Relaxed structures: bilayer BiSbTe3

The layers stand free in vacuum.

One layer alone (BiSbTe3), relaxed in r2SCAN+rVV10:
5
Lattice="4.3276 0 0 -2.1638 3.7478 0 0 0 32.4" pbc="T T F"
Te 2.164 1.249 17.702
Bi 0 0 19.445
Te 0 2.499 21.525
Sb 2.164 1.249 23.489
Te 0 0 25.149
